Relaxed structures: KYOS

In KYOS, every K atom was replaced by Na or Ag. Each began in the structure of KYOS, and the atoms and the lattice relaxed within its symmetry.

KYOS (Pmm2), relaxed in PBE (GPAW):
{"group": "Pmm2", "cell": {"a": 3.769, "b": 4.34, "c": 6.639}, "sites": [["K", "1d", 0.5, 0.5, 0.4488], ["O", "1c", 0.5, 0, 0.187], ["S", "1b", 0, 0.5, 0.8073], ["Y", "1a", 0, 0, 0.0271]]}

KYOS (Pmm2), relaxed in LAK (VASP):
{"group": "Pmm2", "cell": {"a": 3.798, "b": 4.346, "c": 6.57}, "sites": [["K", "1d", 0.5, 0.5, 0.446], ["O", "1c", 0.5, 0, 0.1902], ["S", "1b", 0, 0.5, 0.8053], ["Y", "1a", 0, 0, 0.0286]]}

NaYOS (Pmm2), relaxed in PBE (GPAW):
{"group": "Pmm2", "cell": {"a": 3.827, "b": 4.248, "c": 5.711}, "sites": [["Na", "1d", 0.5, 0.5, 0.4434], ["O", "1c", 0.5, 0, 0.2135], ["S", "1b", 0, 0.5, 0.7743], ["Y", "1a", 0, 0, 0.0389]]}

AgYOS (Pmm2), relaxed in PBE (GPAW):
{"group": "Pmm2", "cell": {"a": 4.132, "b": 4.409, "c": 4.163}, "sites": [["Ag", "1d", 0.5, 0.5, 0.5613], ["O", "1b", 0, 0.5, 0.8373], ["S", "1c", 0.5, 0, 0.2937], ["Y", "1a", 0, 0, 0.8377]]}

AgYOS (Pmm2), held on the lattice of KYOS, relaxed in PBEsol (VASP):
{"group": "Pmm2", "cell": {"a": 3.726, "b": 4.285, "c": 6.558}, "sites": [["Ag", "1d", 0.5, 0.5, 0.5214], ["O", "1c", 0.5, 0, 0.1665], ["S", "1b", 0, 0.5, 0.7649], ["Y", "1a", 0, 0, 0.0172]]}

AgYOS (Pmm2), held on the lattice of KYOS, relaxed in PBE (GPAW):
{"group": "Pmm2", "cell": {"a": 3.769, "b": 4.34, "c": 6.639}, "sites": [["Ag", "1d", 0.5, 0.5, 0.5235], ["O", "1c", 0.5, 0, 0.1609], ["S", "1b", 0, 0.5, 0.7693], ["Y", "1a", 0, 0, 0.0164]]}
